Relaxed surfaces of AlF3 (P4/nmm)

Miller indices refer to the conventional cell with roughly a = 10.2 Å, c = 7.2 Å. A slab's termination, or an adsorbate's site, needn't be the most stable one. Unless it was free, the lattice is the bulk crystal's, which may come from another functional.

A (100) slab (16 Al and 48 F atoms), relaxed in r2SCAN with the first 26 atoms held:
64
Lattice="7.1884 0 0 0 10.1996 0 0 0 24.0174" pbc="T T F"
Al 4.827 0.881 10.289
F 1.76 2.55 10.289
F 5.429 2.55 10.289
Al 4.827 4.218 10.289
F 4.232 5.879 10.289
Al 0.652 7.65 10.289
F 2.428 7.65 10.289
Al 4.224 7.65 10.289
F 6.047 7.65 10.289
F 4.232 9.42 10.289
F 3.594 1.292 11.547
F 3.594 3.808 11.547
F 6.017 0.526 11.59
F 6.017 4.574 11.59
F 0.653 6.336 11.603
F 0.653 8.963 11.603
Al 2.361 2.55 11.958
F 4.232 7.65 12.06
F 1.171 1.249 12.313
F 1.171 3.851 12.313
Al 0 0 12.839
Al 0 5.1 12.839
F 6.017 6.349 13.365
F 6.017 8.95 13.365
F 2.956 2.55 13.618
Al 4.827 7.65 13.72
F 6.959 5.56 6.433
F 6.959 9.739 6.433
F 2.906 2.55 6.898
Al 0.087 5.145 7.959
Al 0.087 10.154 7.959
F 1.155 1.247 8.218
F 1.155 3.853 8.218
Al 2.461 2.55 8.497
F 4.293 7.65 8.577
F 5.978 0.485 8.937
F 5.978 4.614 8.937
F 3.605 1.28 9.043
F 3.605 3.82 9.043
F 0.692 6.396 8.963
F 0.692 8.903 8.963
F 6.195 1.282 13.848
F 6.195 3.818 13.848
F 3.441 6.442 13.997
F 3.441 8.858 13.997
F 0.932 5.229 14.405
F 0.932 10.07 14.405
F 1.145 7.65 14.65
F 1.019 2.55 14.732
Al 6.41 2.55 15.093
Al 2.764 7.65 15.206
Al 2.728 2.55 15.34
F 4.706 7.65 15.507
F 4.522 2.55 15.551
F 6.883 1.236 16.242
F 6.883 3.864 16.242
Al 0.975 5.227 16.193
Al 0.975 10.072 16.193
F 2.298 1.181 16.319
F 2.298 3.919 16.319
F 2.419 6.304 16.33
F 2.419 8.995 16.33
F 0.097 6.064 17.293
F 0.097 9.236 17.293

A (201) slab (48 Al and 144 F atoms), relaxed in r2SCAN with the first 68 atoms held:
192
Lattice="10.1996 0 0 0 17.6274 0 0 0 26.3981" pbc="T T F"
Al 0 2.912 11.119
Al 5.1 2.912 11.119
Al 0 11.726 11.119
Al 5.1 11.726 11.119
F 6.349 4.171 11.368
F 8.95 4.171 11.368
F 0.779 7.839 11.488
Al 2.55 7.832 11.484
F 4.321 7.839 11.488
F 5.626 10.048 11.461
F 9.674 10.048 11.461
F 6.336 1.664 11.75
F 8.963 1.664 11.75
Al 7.65 5.348 11.767
Al 5.981 8.325 11.833
Al 9.318 8.325 11.833
F 7.65 17.084 11.794
F 6.392 6.591 12.145
F 8.907 6.591 12.145
F 1.292 15.405 12.145
F 3.808 15.405 12.145
F 2.55 0.001 12.181
F 7.65 8.815 12.181
F 6.349 12.377 12.226
F 8.95 12.377 12.226
F 7.65 14.588 12.194
F 2.55 9.319 12.539
F 1.236 11.543 12.506
F 3.864 11.543 12.506
Al 7.65 0.905 12.822
F 0.526 3.144 12.816
F 4.574 3.144 12.816
F 2.55 6.815 12.933
Al 7.65 13.141 13.204
Al 2.55 16.173 13.194
F 7.65 4.872 13.465
F 5.626 8.542 13.582
F 9.674 8.542 13.582
Al 2.55 10.782 13.576
F 6.336 0.144 13.893
F 8.963 0.144 13.893
F 7.65 2.367 13.859
F 2.55 2.872 14.217
F 7.65 11.686 14.217
F 2.55 14.727 14.204
F 1.249 16.938 14.172
F 3.851 16.938 14.172
F 1.292 5.096 14.253
F 3.808 5.096 14.253
F 6.392 13.909 14.253
F 8.907 13.909 14.253
Al 0.881 3.362 14.565
Al 4.218 3.362 14.565
Al 2.55 6.339 14.631
F 1.236 10.023 14.649
F 3.864 10.023 14.649
F 2.55 12.231 14.604
F 0.526 1.639 14.938
F 4.574 1.639 14.938
F 5.879 3.848 14.91
F 9.42 3.848 14.91
Al 7.65 3.855 14.914
F 1.249 7.515 15.03
F 3.851 7.515 15.03
Al 0 8.775 15.279
Al 5.1 8.775 15.279
Al 0 17.589 15.279
Al 5.1 17.589 15.279
F 2.484 1.645 6.059
F 5.56 13.877 6.481
F 9.374 16.876 6.544
F 0 3.168 6.627
F 4.743 2.931 6.838
F 6.734 0.64 7.158
F 7.179 15.804 7.265
F 7.316 3.114 7.418
Al 3.126 1.985 7.506
F 9.517 7.327 7.536
Al 8.207 17.277 7.61
Al 5.923 2.073 7.745
F 7.456 12.815 7.681
Al 9.082 3.14 7.811
F 3.104 11.363 7.775
Al 6.384 14.356 7.814
F 6.942 6.952 7.929
F 4.615 8.741 7.947
F 8.864 1.299 7.969
F 4.524 1.001 8.057
F 1.282 9.49 8.081
F 7.568 9.929 8.136
F 8.864 4.904 8.183
F 1.6 5.541 8.396
F 2.916 3.437 8.451
Al 5.422 7.476 8.591
F 2.235 1.062 8.735
Al 8.585 6.657 8.687
Al 7.651 11.455 8.695
F 0.305 14.867 8.737
F 4.956 14.884 8.744
F 4.517 6.076 8.814
Al 2.444 10.348 8.911
F 7.879 16.948 9.314
F 5.855 2.615 9.417
F 9.672 2.895 9.438
F 7.345 14.45 9.43
Al 2.576 4.875 9.555
F 6.328 11.769 9.744
F 8.986 11.771 9.71
F 7.662 5.832 10.035
F 8.938 7.882 10.031
F 6.21 8.055 10.042
F 2.664 8.869 10.041
F 1.269 11.181 10.006
F 2.593 14.657 10.011
F 3.752 16.879 10.017
F 3.865 11.051 10.057
F 1.237 16.857 10.107
Al 0.842 15.082 10.317
Al 2.471 0.448 10.434
Al 4.241 15.152 10.41
F 3.968 4.18 10.515
F 1.328 4.082 10.592
F 2.604 6.309 10.573
F 3.828 1.687 10.747
Al 7.644 15.684 10.739
F 0.503 13.389 10.842
F 4.679 13.434 10.77
F 9.375 15.573 10.826
F 5.865 15.812 10.819
F 1.189 1.623 10.898
F 6.289 10.064 15.5
F 0.765 13.502 15.579
F 4.275 13.741 15.572
F 5.603 15.926 15.556
F 9.778 15.88 15.629
F 8.928 10 15.651
Al 2.545 13.631 15.659
F 7.704 5.377 15.825
F 6.427 7.605 15.806
F 9.068 7.507 15.883
Al 7.571 11.239 15.964
Al 9.341 14.162 15.988
Al 5.942 14.232 16.081
F 8.965 0.636 16.341
F 6.337 12.457 16.291
F 6.369 0.506 16.392
F 7.764 2.818 16.357
F 1.111 3.632 16.356
F 3.838 3.805 16.367
F 2.563 5.855 16.363
F 8.852 12.435 16.381
F 7.693 14.658 16.387
F 1.228 17.545 16.654
F 3.887 17.544 16.688
Al 7.675 6.811 16.843
F 4.572 8.792 16.96
F 0.756 9.072 16.981
F 2.245 14.864 16.968
F 2.779 12.367 17.084
Al 7.544 1.339 17.487
F 9.617 5.611 17.584
Al 2.551 0.232 17.703
Al 3.485 5.03 17.711
F 7.335 10.625 17.663
F 5.404 14.447 17.661
F 10.056 14.43 17.654
Al 0.322 4.21 17.807
F 8.016 8.25 17.948
F 6.699 6.145 18.002
F 3.765 6.782 18.216
F 2.469 1.758 18.262
F 6.382 2.197 18.317
F 9.624 10.686 18.341
F 3.764 10.387 18.429
F 9.715 2.946 18.451
F 1.843 4.735 18.47
F 8.203 0.324 18.623
Al 3.982 8.546 18.587
Al 1.285 14.959 18.584
Al 0.824 9.614 18.653
F 2.356 16.5 18.717
Al 3.107 12.037 18.788
F 4.417 4.36 18.862
Al 8.225 9.702 18.892
F 2.217 8.573 18.98
F 2.08 13.511 19.133
F 1.635 11.047 19.24
F 9.843 8.756 19.56
F 5.1 8.519 19.771
F 4.274 12.438 19.854
F 0.46 15.438 19.917
F 7.583 10.041 20.339
